Relaxed structures from a DFT study of interstitial Li at the intrinsic stacking fault on (111) in SiC (F-43m)

They can include metastable forms, forms that only their symmetry keeps from distorting, and reference structures, such as a clean host or a free molecule. Many lattices were held, and may come from another functional. Learned potentials proposed many of the starting structures, and made any amorphous part.

A periodic cell with the fault and a point defect at one site (132 C, 1 Li and 132 Si atoms, charge +1), relaxed in r2SCAN:
265
Lattice="9.2362 -5.3325 0 0 10.6651 0 0 0 27.6685" pbc="T T T"
C 4.621 -2.668 1.877
C 7.7 -2.668 1.877
C 0.003 -0.001 1.877
C 3.082 -0.001 1.877
C 6.161 -0.001 1.877
C 1.543 2.665 1.876
C 4.621 2.665 1.877
C 7.7 2.665 1.877
C 0.003 5.331 1.877
C 3.082 5.331 1.877
C 6.161 5.331 1.877
C 1.542 7.997 1.877
Si 6.161 -3.556 2.5
Si 1.543 -0.89 2.5
Si 4.621 -0.89 2.5
Si 7.7 -0.89 2.5
Si 0.003 1.776 2.5
Si 3.082 1.776 2.5
Si 6.161 1.776 2.5
Si 1.543 4.442 2.5
Si 4.621 4.442 2.5
Si 7.7 4.442 2.5
Si 0.003 7.109 2.5
Si 3.082 7.109 2.5
C 6.161 -3.556 4.39
C 1.543 -0.89 4.39
C 4.621 -0.89 4.39
C 7.7 -0.89 4.39
C 0.004 1.776 4.389
C 3.082 1.776 4.389
C 6.161 1.776 4.39
C 1.543 4.442 4.389
C 4.622 4.442 4.39
C 7.7 4.442 4.39
C 0.003 7.108 4.39
C 3.082 7.108 4.39
Si 7.701 -4.445 5.01
Si 3.082 -1.779 5.011
Si 6.161 -1.779 5.011
Si 1.543 0.887 5.01
Si 4.621 0.888 5.01
Si 7.7 0.887 5.011
Si 0.003 3.554 5.01
Si 3.082 3.553 5.01
Si 6.161 3.553 5.011
Si 1.543 6.219 5.01
Si 4.621 6.22 5.011
Si 0.003 8.886 5.011
C 7.702 -4.444 6.901
C 3.082 -1.779 6.903
C 6.16 -1.779 6.903
C 1.542 0.887 6.902
C 4.62 0.888 6.901
C 7.7 0.887 6.903
C 0.003 3.554 6.902
C 3.082 3.553 6.902
C 6.161 3.554 6.903
C 1.543 6.218 6.901
C 4.622 6.22 6.903
C 0.003 8.886 6.903
Si 4.621 -2.668 7.523
Si 7.7 -2.668 7.521
Si 0.003 -0.001 7.521
Si 3.082 -0.001 7.521
Si 6.158 0 7.519
Si 1.542 2.665 7.521
Si 4.621 2.665 7.521
Si 7.7 2.665 7.523
Si 0.003 5.331 7.521
Si 3.082 5.331 7.521
Si 6.163 5.332 7.519
Si 1.543 7.994 7.519
C 4.621 -2.668 9.417
C 7.701 -2.666 9.417
C 0.005 -0.002 9.416
C 3.08 -0.002 9.417
C 6.154 0.002 9.41
C 1.542 2.665 9.416
C 4.621 2.666 9.417
C 7.7 2.664 9.417
C 0.002 5.329 9.417
C 3.083 5.329 9.416
C 6.168 5.335 9.41
C 1.543 7.989 9.41
Si 6.162 -3.555 10.036
Si 4.619 -0.891 10.036
Si 7.689 -0.884 10.019
Si 0.004 1.776 10.033
Si 3.08 1.777 10.032
Si 6.16 1.778 10.036
Si 1.543 4.441 10.033
Si 4.632 4.448 10.018
Si 7.702 4.442 10.036
Si 0.002 7.106 10.036
Si 3.083 7.106 10.036
Si 1.543 9.762 10.018
C 6.166 -3.552 11.929
C 4.614 -0.89 11.929
C 7.662 -0.869 11.91
C 0.011 1.779 11.938
C 3.075 1.779 11.938
C 6.156 1.781 11.929
C 1.544 4.433 11.939
C 7.708 4.443 11.929
C 4.661 4.464 11.909
C 0.001 7.1 11.929
C 3.085 7.1 11.929
C 1.543 9.729 11.909
Si 9.164 -1.736 12.506
Si 1.543 0.796 12.505
Si 3.161 3.597 12.505
Si 6.145 -1.779 12.562
Si 4.624 0.885 12.565
Si 7.692 0.899 12.562
Si 9.233 3.538 12.562
Si 6.177 3.553 12.562
Si 1.543 6.221 12.565
Si 4.631 6.232 12.562
Si 7.699 6.218 12.565
Si 3.09 8.871 12.562
Li 1.549 2.662 13.661
C 1.543 0.882 14.448
C 0.002 3.554 14.447
C 3.087 3.554 14.448
C 3.084 -1.776 14.453
C 6.164 -1.783 14.453
C 4.636 0.878 14.457
C 7.705 0.885 14.453
C 6.159 3.549 14.453
C 1.543 6.235 14.457
C 4.618 6.218 14.453
C 7.686 6.21 14.456
C 0.002 8.889 14.453
Si 9.193 -3.585 15.129
Si 4.627 -0.897 15.095
Si 7.696 -0.889 15.094
Si 3.13 1.747 15.13
Si 6.169 1.773 15.094
Si 4.628 4.444 15.094
Si 7.695 4.435 15.094
Si 1.543 4.496 15.129
Si 0.001 7.115 15.094
Si 3.085 7.115 15.094
Si 6.153 7.106 15.095
Si 1.543 9.767 15.094
C 1.543 -0.89 16.978
C 4.623 -0.892 16.981
C 7.701 -0.892 16.978
C 0 1.773 16.993
C 3.086 1.773 16.994
C 6.162 1.774 16.981
C 1.543 4.445 16.993
C 4.621 4.441 16.978
C 7.699 4.441 16.981
C 0.003 7.109 16.981
C 3.082 7.109 16.981
C 6.16 7.107 16.981
Si 3.083 -1.779 17.615
Si 6.161 -1.781 17.615
Si 1.543 0.882 17.62
Si 4.63 0.882 17.622
Si 7.701 0.887 17.615
Si -0.001 3.555 17.62
Si 3.086 3.555 17.62
Si 6.161 3.551 17.615
Si 1.543 6.228 17.622
Si 4.62 6.22 17.615
Si 7.692 6.214 17.622
Si 0.002 8.886 17.615
C 3.082 -1.779 19.493
C 6.161 -1.78 19.493
C 1.542 0.887 19.495
C 4.623 0.886 19.497
C 7.7 0.886 19.493
C 0.003 3.553 19.495
C 3.082 3.553 19.495
C 6.16 3.553 19.493
C 1.542 6.221 19.497
C 4.621 6.219 19.493
C 7.698 6.218 19.497
C 0.003 8.886 19.493
Si 4.621 -2.668 20.126
Si 7.699 -2.669 20.128
Si 3.082 -0.003 20.128
Si 6.162 -0.003 20.128
Si 1.542 2.664 20.128
Si 4.622 2.664 20.128
Si 7.7 2.664 20.126
Si 0.003 5.332 20.128
Si 3.082 5.332 20.128
Si 6.159 5.33 20.128
Si 1.542 7.999 20.128
Si 0.002 10.662 20.128
C 4.621 -2.668 22.006
C 7.7 -2.668 22.008
C 0.003 -0.002 22.008
C 3.082 -0.002 22.008
C 6.161 -0.002 22.008
C 1.542 2.665 22.007
C 4.621 2.665 22.007
C 7.7 2.665 22.006
C 0.003 5.331 22.007
C 3.082 5.331 22.007
C 6.16 5.331 22.008
C 1.542 7.998 22.008
Si 6.16 -3.557 22.638
Si 1.542 -0.89 22.638
Si 4.621 -0.891 22.638
Si 7.7 -0.89 22.638
Si 0.003 1.776 22.638
Si 3.082 1.776 22.638
Si 6.161 1.776 22.637
Si 1.542 4.442 22.638
Si 4.621 4.442 22.638
Si 7.699 4.442 22.638
Si 0.003 7.109 22.638
Si 3.082 7.109 22.637
C 6.16 -3.556 24.52
C 1.542 -0.89 24.52
C 4.621 -0.89 24.52
C 7.7 -0.89 24.52
C 0.003 1.776 24.52
C 3.082 1.776 24.52
C 6.161 1.776 24.52
C 1.542 4.442 24.52
C 4.621 4.442 24.52
C 7.7 4.442 24.52
C 0.003 7.109 24.52
C 3.082 7.109 24.52
Si 7.7 -4.445 25.148
Si 3.082 -1.779 25.148
Si 6.161 -1.779 25.148
Si 1.542 0.887 25.148
Si 4.621 0.887 25.148
Si 7.7 0.887 25.148
Si 0.003 3.554 25.148
Si 3.082 3.554 25.148
Si 6.16 3.553 25.148
Si 1.542 6.22 25.148
Si 4.621 6.22 25.148
Si 0.003 8.886 25.148
C 7.7 -4.445 27.032
C 3.082 -1.779 27.033
C 6.16 -1.779 27.033
C 1.542 0.887 27.032
C 4.621 0.887 27.032
C 7.7 0.887 27.033
C 0.003 3.554 27.032
C 3.082 3.554 27.033
C 6.161 3.554 27.033
C 1.542 6.22 27.032
C 4.621 6.22 27.033
C 0.003 8.886 27.033
Si 4.621 -2.668 27.658
Si 7.7 -2.668 27.658
Si 0.003 -0.001 27.658
Si 3.082 -0.001 27.658
Si 6.161 -0.001 27.659
Si 1.543 2.665 27.658
Si 4.621 2.665 27.658
Si 7.7 2.665 27.658
Si 0.003 5.331 27.658
Si 3.082 5.331 27.658
Si 6.161 5.331 27.658
Si 1.542 7.997 27.658

A periodic cell with the fault and a point defect at one site (132 C, 1 Li and 132 Si atoms, charge +1), relaxed in r2SCAN:
265
Lattice="9.2362 -5.3325 0 0 10.6651 0 0 0 27.6685" pbc="T T T"
C 4.622 -2.664 1.878
C 7.701 -2.664 1.878
C 0.004 0.002 1.878
C 3.082 0.002 1.878
C 6.161 0.002 1.878
C 1.543 2.668 1.878
C 4.622 2.669 1.878
C 7.701 2.669 1.878
C 0.004 5.335 1.878
C 3.082 5.335 1.878
C 6.161 5.335 1.878
C 1.543 8.001 1.878
Si 6.162 -3.553 2.503
Si 1.543 -0.887 2.504
Si 4.622 -0.886 2.503
Si 7.701 -0.886 2.504
Si 0.004 1.78 2.504
Si 3.082 1.78 2.503
Si 6.161 1.78 2.503
Si 1.543 4.446 2.503
Si 4.622 4.446 2.503
Si 7.701 4.446 2.504
Si 0.004 7.112 2.503
Si 3.083 7.112 2.503
C 6.162 -3.553 4.391
C 1.544 -0.887 4.391
C 4.622 -0.887 4.391
C 7.701 -0.886 4.391
C 0.004 1.78 4.391
C 3.083 1.779 4.391
C 6.161 1.78 4.391
C 1.543 4.446 4.391
C 4.622 4.446 4.391
C 7.701 4.446 4.391
C 0.004 7.112 4.39
C 3.083 7.112 4.391
Si 7.701 -4.442 5.014
Si 3.083 -1.776 5.014
Si 6.162 -1.775 5.014
Si 1.543 0.891 5.015
Si 4.622 0.891 5.014
Si 7.701 0.891 5.014
Si 0.004 3.557 5.014
Si 3.083 3.557 5.014
Si 6.161 3.557 5.014
Si 1.544 6.224 5.014
Si 4.623 6.223 5.014
Si 0.004 8.89 5.014
C 7.701 -4.442 6.904
C 3.083 -1.776 6.904
C 6.162 -1.776 6.903
C 1.543 0.89 6.905
C 4.621 0.89 6.903
C 7.701 0.891 6.903
C 0.004 3.557 6.904
C 3.082 3.556 6.903
C 6.161 3.556 6.904
C 1.543 6.223 6.903
C 4.622 6.223 6.903
C 0.004 8.889 6.904
Si 4.623 -2.665 7.524
Si 7.701 -2.665 7.525
Si 0.004 0.001 7.526
Si 3.082 0.001 7.525
Si 6.161 0.002 7.522
Si 1.543 2.668 7.525
Si 4.621 2.667 7.524
Si 7.7 2.668 7.525
Si 0.004 5.335 7.524
Si 3.083 5.334 7.522
Si 6.161 5.334 7.525
Si 1.543 8 7.525
C 4.623 -2.665 9.416
C 7.7 -2.665 9.417
C 0.003 0.001 9.42
C 3.082 0.001 9.417
C 6.161 0.001 9.412
C 1.543 2.668 9.417
C 4.62 2.667 9.416
C 7.7 2.667 9.417
C 0.004 5.335 9.416
C 3.082 5.334 9.412
C 6.161 5.334 9.417
C 1.543 8 9.417
Si 6.161 -3.554 10.036
Si 1.543 -0.888 10.036
Si 4.624 -0.887 10.032
Si 7.699 -0.886 10.032
Si 0.003 1.78 10.036
Si 3.082 1.778 10.037
Si 6.16 1.777 10.032
Si 1.544 4.447 10.032
Si 4.619 4.445 10.032
Si 7.699 4.444 10.036
Si 0.003 7.112 10.036
Si 3.083 7.109 10.032
C 6.162 -3.555 11.931
C 1.545 -0.89 11.933
C 4.626 -0.888 11.924
C 7.698 -0.883 11.924
C 0.003 1.782 11.933
C 3.081 1.778 11.932
C 6.158 1.775 11.924
C 1.545 4.449 11.924
C 4.617 4.445 11.924
C 7.697 4.443 11.933
C 0.003 7.113 11.931
C 3.085 7.107 11.924
Si 3.094 -1.784 12.536
Si 6.149 3.549 12.536
Si 0.003 3.57 12.536
Si 7.7 -4.443 12.553
Si 6.164 -1.776 12.553
Si 1.543 0.89 12.553
Si 4.62 0.887 12.553
Si 7.698 0.892 12.553
Si 3.079 3.556 12.554
Si 1.544 6.225 12.553
Si 4.623 6.22 12.553
Si 0.003 8.888 12.553
C 3.121 -1.799 14.432
C 6.121 3.533 14.432
C 0.003 3.601 14.432
C 7.707 -4.447 14.463
C 6.169 -1.778 14.451
C 1.535 0.886 14.462
C 4.616 0.883 14.451
C 7.696 0.898 14.451
C 3.073 3.555 14.451
C 1.545 6.23 14.451
C 4.626 6.215 14.451
C 0.003 8.897 14.463
Si 1.619 -0.932 15.026
Si 0.003 1.867 15.026
Si 7.623 4.4 15.025
Si 6.158 -3.553 15.086
Si 4.637 -0.889 15.083
Si 7.693 -0.873 15.084
Si 3.084 1.78 15.086
Si 6.151 1.765 15.084
Si 4.605 4.443 15.084
Si 1.549 4.459 15.084
Si 0.003 7.108 15.086
Si 3.091 7.098 15.084
Li 0.002 0.002 16.187
C 6.145 -3.545 16.979
C 1.546 -0.89 16.969
C 4.618 -0.885 16.975
C 7.698 -0.892 16.975
C 0.003 1.783 16.969
C 3.097 1.787 16.978
C 6.164 1.779 16.975
C 1.543 4.441 16.975
C 4.623 4.448 16.975
C 7.696 4.443 16.969
C 0.002 7.094 16.979
C 3.078 7.112 16.975
Si 7.651 -4.415 17.646
Si 3.087 -1.78 17.612
Si 6.155 -1.77 17.612
Si 1.59 0.918 17.646
Si 4.629 0.891 17.612
Si 7.696 0.882 17.612
Si 0.003 3.562 17.612
Si 3.086 3.563 17.612
Si 6.155 3.553 17.611
Si 1.545 6.215 17.612
Si 4.612 6.223 17.612
Si 0.003 8.833 17.646
C 7.696 -4.44 19.504
C 3.08 -1.775 19.491
C 6.159 -1.775 19.492
C 1.545 0.892 19.505
C 4.622 0.89 19.492
C 7.698 0.889 19.492
C 0.002 3.555 19.491
C 3.082 3.558 19.492
C 6.161 3.557 19.491
C 1.542 6.221 19.492
C 4.619 6.223 19.492
C 0.002 8.885 19.504
Si 4.621 -2.665 20.127
Si 7.697 -2.658 20.132
Si 0.002 0.001 20.13
Si 3.088 -0.001 20.132
Si 6.16 0.001 20.129
Si 1.544 2.675 20.133
Si 4.62 2.667 20.126
Si 7.694 2.663 20.132
Si 0.002 5.334 20.127
Si 3.081 5.334 20.129
Si 6.153 5.332 20.132
Si 1.547 7.995 20.132
C 4.62 -2.664 22.006
C 7.699 -2.664 22.009
C 0.002 0.002 22.006
C 3.082 0.001 22.009
C 6.16 0.002 22.008
C 1.542 2.669 22.009
C 4.621 2.668 22.006
C 7.698 2.667 22.009
C 0.002 5.334 22.006
C 3.081 5.334 22.008
C 6.159 5.334 22.009
C 1.543 7.999 22.009
Si 6.159 -3.553 22.64
Si 1.542 -0.888 22.64
Si 4.621 -0.888 22.641
Si 7.699 -0.886 22.641
Si 0.002 1.78 22.64
Si 3.082 1.779 22.64
Si 6.159 1.779 22.641
Si 1.542 4.447 22.641
Si 4.619 4.445 22.641
Si 7.698 4.445 22.64
Si 0.002 7.111 22.64
Si 3.082 7.111 22.641
C 6.16 -3.553 24.52
C 1.542 -0.887 24.52
C 4.621 -0.887 24.521
C 7.699 -0.887 24.521
C 0.003 1.779 24.52
C 3.081 1.779 24.52
C 6.16 1.779 24.521
C 1.542 4.446 24.521
C 4.621 4.445 24.521
C 7.7 4.446 24.52
C 0.003 7.112 24.52
C 3.082 7.112 24.521
Si 7.7 -4.442 25.151
Si 3.082 -1.776 25.151
Si 6.16 -1.776 25.151
Si 1.542 0.891 25.151
Si 4.621 0.891 25.151
Si 7.699 0.891 25.151
Si 0.003 3.557 25.151
Si 3.081 3.557 25.151
Si 6.16 3.557 25.151
Si 1.542 6.223 25.151
Si 4.621 6.223 25.151
Si 0.003 8.889 25.151
C 7.7 -4.442 27.033
C 3.082 -1.775 27.033
C 6.161 -1.775 27.033
C 1.542 0.891 27.033
C 4.621 0.891 27.033
C 7.7 0.891 27.033
C 0.003 3.557 27.033
C 3.082 3.557 27.034
C 6.161 3.557 27.033
C 1.542 6.223 27.034
C 4.621 6.223 27.033
C 0.003 8.89 27.033
Si 4.621 -2.664 27.661
Si 7.7 -2.664 27.662
Si 0.003 0.002 27.662
Si 3.082 0.002 27.661
Si 6.161 0.002 27.661
Si 1.542 2.668 27.661
Si 4.621 2.669 27.661
Si 7.7 2.669 27.661
Si 0.003 5.335 27.661
Si 3.082 5.335 27.661
Si 6.161 5.335 27.661
Si 1.543 8.001 27.662

A periodic cell with the fault and a point defect at one site (132 C, 1 Li and 132 Si atoms, charge +1), relaxed in r2SCAN:
265
Lattice="9.2362 -5.3325 0 0 10.6651 0 0 0 27.6685" pbc="T T T"
C 7.697 -2.67 1.874
C 3.079 -0.003 1.874
C 6.158 -0.003 1.874
C 1.539 2.663 1.874
C 4.618 2.663 1.874
C 7.697 2.663 1.873
C 0 5.329 1.874
C 3.079 5.329 1.874
C 6.157 5.329 1.874
C 1.539 7.995 1.874
C 4.618 7.996 1.873
C 0 10.662 1.874
Si 4.618 -0.892 2.495
Si 7.697 -0.892 2.495
Si 0 1.774 2.495
Si 3.079 1.774 2.495
Si 6.157 1.774 2.495
Si 1.539 4.44 2.495
Si 4.618 4.44 2.495
Si 7.697 4.44 2.495
Si 0 7.106 2.495
Si 3.079 7.106 2.495
Si 6.158 7.107 2.495
Si 1.539 9.773 2.495
C 4.617 -0.893 4.385
C 7.697 -0.893 4.387
C 0 1.773 4.387
C 3.079 1.773 4.387
C 6.157 1.774 4.385
C 1.539 4.44 4.387
C 4.618 4.44 4.387
C 7.697 4.44 4.385
C 0 7.105 4.385
C 3.079 7.105 4.385
C 6.158 7.107 4.385
C 1.539 9.772 4.387
Si 6.156 -1.781 5.005
Si 1.539 0.884 5.006
Si 4.619 0.884 5.005
Si 7.695 0.885 5.005
Si 0 3.551 5.006
Si 3.079 3.551 5.006
Si 6.159 3.552 5.005
Si 1.539 6.218 5.005
Si 4.619 6.218 5.005
Si 7.696 6.217 5.005
Si 0 8.882 5.005
Si 3.079 8.882 5.005
C 6.155 -1.78 6.897
C 9.235 -1.781 6.902
C 1.539 0.883 6.902
C 4.618 0.885 6.899
C 7.694 0.886 6.897
C 3.08 3.552 6.902
C 6.16 3.553 6.897
C 1.539 6.218 6.899
C 4.621 6.219 6.897
C 7.696 6.217 6.899
C 0 8.881 6.897
C 3.078 8.881 6.897
Si 7.69 -2.669 7.512
Si 3.081 -0.01 7.512
Si 6.157 -0.004 7.521
Si 9.231 0.001 7.511
Si 1.539 2.662 7.511
Si 4.625 2.664 7.512
Si 7.697 2.663 7.52
Si 3.083 5.334 7.512
Si 6.157 5.329 7.521
Si 9.234 5.322 7.512
Si 1.539 7.995 7.521
Si 4.618 7.995 7.52
C 7.679 -2.667 9.406
C 3.084 -0.02 9.406
C 6.158 -0.004 9.415
C 9.224 0.01 9.406
C 1.539 2.662 9.411
C 4.635 2.666 9.406
C 7.696 2.663 9.414
C 3.09 5.342 9.406
C 6.156 5.328 9.415
C 9.23 5.312 9.406
C 1.539 7.996 9.415
C 4.618 7.995 9.414
Si 9.176 -3.593 9.993
Si 4.625 -0.9 10.041
Si 7.693 -0.891 10.04
Si 3.138 1.739 9.993
Si 6.168 1.771 10.041
Si 9.233 1.784 10.041
Si 4.621 4.442 10.04
Si 7.689 4.432 10.041
Si 1.539 4.509 9.993
Si 3.082 7.117 10.041
Si 6.147 7.104 10.041
Si 1.539 9.769 10.04
Li 1.539 2.664 11.305
C 6.16 -3.554 11.93
C 9.231 -3.561 11.934
C 4.612 -0.892 11.93
C 7.679 -0.882 11.931
C 3.083 1.771 11.934
C 6.154 1.779 11.929
C 9.233 1.769 11.929
C 1.539 4.446 11.934
C 7.702 4.44 11.929
C 4.635 4.45 11.931
C 3.081 7.102 11.93
C 1.539 9.753 11.931
Si 6.147 -1.779 12.571
Si 9.176 -1.746 12.619
Si 1.539 0.816 12.619
Si 4.626 0.88 12.572
Si 7.69 0.893 12.571
Si 9.232 3.542 12.571
Si 3.139 3.586 12.619
Si 6.167 3.553 12.571
Si 1.539 6.227 12.572
Si 4.624 6.226 12.571
Si 7.688 6.213 12.572
Si 3.082 8.874 12.571
C 6.156 -1.78 14.458
C 9.23 -1.777 14.477
C 1.539 0.878 14.477
C 4.617 0.886 14.456
C 7.695 0.886 14.458
C 3.084 3.555 14.477
C 6.158 3.553 14.458
C 1.539 6.217 14.456
C 4.62 6.218 14.458
C 7.697 6.218 14.456
C 0 8.882 14.458
C 3.078 8.882 14.458
Si 9.23 -3.562 15.105
Si 4.616 -0.893 15.097
Si 7.686 -0.886 15.107
Si 3.084 1.771 15.105
Si 6.157 1.776 15.097
Si 9.234 1.773 15.097
Si 1.539 4.447 15.105
Si 4.628 4.446 15.108
Si 7.698 4.439 15.097
Si 3.08 7.106 15.097
Si 6.157 7.109 15.097
Si 1.539 9.761 15.107
C 4.617 -0.891 16.982
C 7.694 -0.89 16.987
C -0.001 1.775 16.985
C 3.079 1.775 16.985
C 6.157 1.775 16.982
C 1.539 4.441 16.985
C 4.62 4.442 16.987
C 7.698 4.441 16.982
C 0 7.107 16.982
C 3.079 7.106 16.982
C 6.158 7.108 16.982
C 1.539 9.771 16.987
Si 6.156 -1.78 17.616
Si 9.235 -1.78 17.616
Si 1.539 0.885 17.616
Si 4.619 0.885 17.615
Si 7.696 0.887 17.616
Si 3.08 3.553 17.616
Si 6.159 3.552 17.616
Si 9.235 3.551 17.616
Si 1.539 6.22 17.615
Si 4.619 6.22 17.616
Si 7.696 6.218 17.615
Si 3.079 8.883 17.616
C 6.157 -1.78 19.494
C 1.539 0.886 19.494
C 4.618 0.886 19.494
C 7.697 0.887 19.494
C 0 3.553 19.494
C 3.079 3.553 19.494
C 6.158 3.552 19.495
C 1.539 6.219 19.494
C 4.618 6.22 19.494
C 7.697 6.219 19.494
C 0 8.885 19.495
C 3.079 8.885 19.495
Si 7.696 -2.669 20.125
Si 3.079 -0.003 20.125
Si 6.157 -0.002 20.125
Si 1.539 2.664 20.125
Si 4.618 2.664 20.125
Si 7.697 2.664 20.126
Si 0 5.33 20.125
Si 3.079 5.33 20.125
Si 6.157 5.33 20.125
Si 1.539 7.996 20.125
Si 4.618 7.996 20.126
Si 0 10.662 20.125
C 7.697 -2.669 22.006
C 3.079 -0.002 22.006
C 6.158 -0.002 22.006
C 1.539 2.664 22.006
C 4.618 2.664 22.006
C 7.697 2.664 22.007
C 0 5.33 22.006
C 3.079 5.33 22.006
C 6.158 5.33 22.006
C 1.539 7.997 22.006
C 4.618 7.997 22.007
C 0 10.663 22.006
Si 4.618 -0.891 22.635
Si 7.697 -0.891 22.634
Si 0 1.775 22.634
Si 3.079 1.775 22.634
Si 6.158 1.775 22.634
Si 1.54 4.442 22.634
Si 4.618 4.442 22.634
Si 7.697 4.441 22.635
Si 0 7.108 22.635
Si 3.079 7.108 22.635
Si 6.158 7.108 22.635
Si 1.539 9.774 22.634
C 4.618 -0.891 24.518
C 7.697 -0.891 24.518
C 0 1.775 24.518
C 3.079 1.775 24.518
C 6.158 1.775 24.518
C 1.54 4.441 24.518
C 4.618 4.441 24.518
C 7.697 4.441 24.518
C 0 7.108 24.518
C 3.079 7.108 24.518
C 6.158 7.108 24.518
C 1.54 9.774 24.518
Si 6.158 -1.78 25.144
Si 1.54 0.886 25.144
Si 4.618 0.886 25.144
Si 7.697 0.886 25.144
Si 0 3.552 25.144
Si 3.079 3.552 25.144
Si 6.158 3.552 25.144
Si 1.54 6.219 25.144
Si 4.618 6.219 25.144
Si 7.697 6.219 25.144
Si 0 8.885 25.144
Si 3.079 8.885 25.144
C 6.158 -1.78 27.03
C 1.54 0.886 27.03
C 4.618 0.886 27.03
C 7.697 0.886 27.03
C 0 3.552 27.03
C 3.079 3.552 27.03
C 6.158 3.552 27.03
C 1.54 6.219 27.03
C 4.618 6.218 27.03
C 7.697 6.218 27.03
C 0 8.885 27.03
C 3.079 8.885 27.03
Si 7.697 -2.669 27.654
Si 3.079 -0.003 27.654
Si 6.158 -0.003 27.654
Si 1.54 2.663 27.654
Si 4.618 2.663 27.654
Si 7.697 2.663 27.654
Si 0 5.33 27.654
Si 3.079 5.33 27.654
Si 6.158 5.33 27.654
Si 1.54 7.996 27.654
Si 4.618 7.996 27.654
Si 0 10.662 27.654
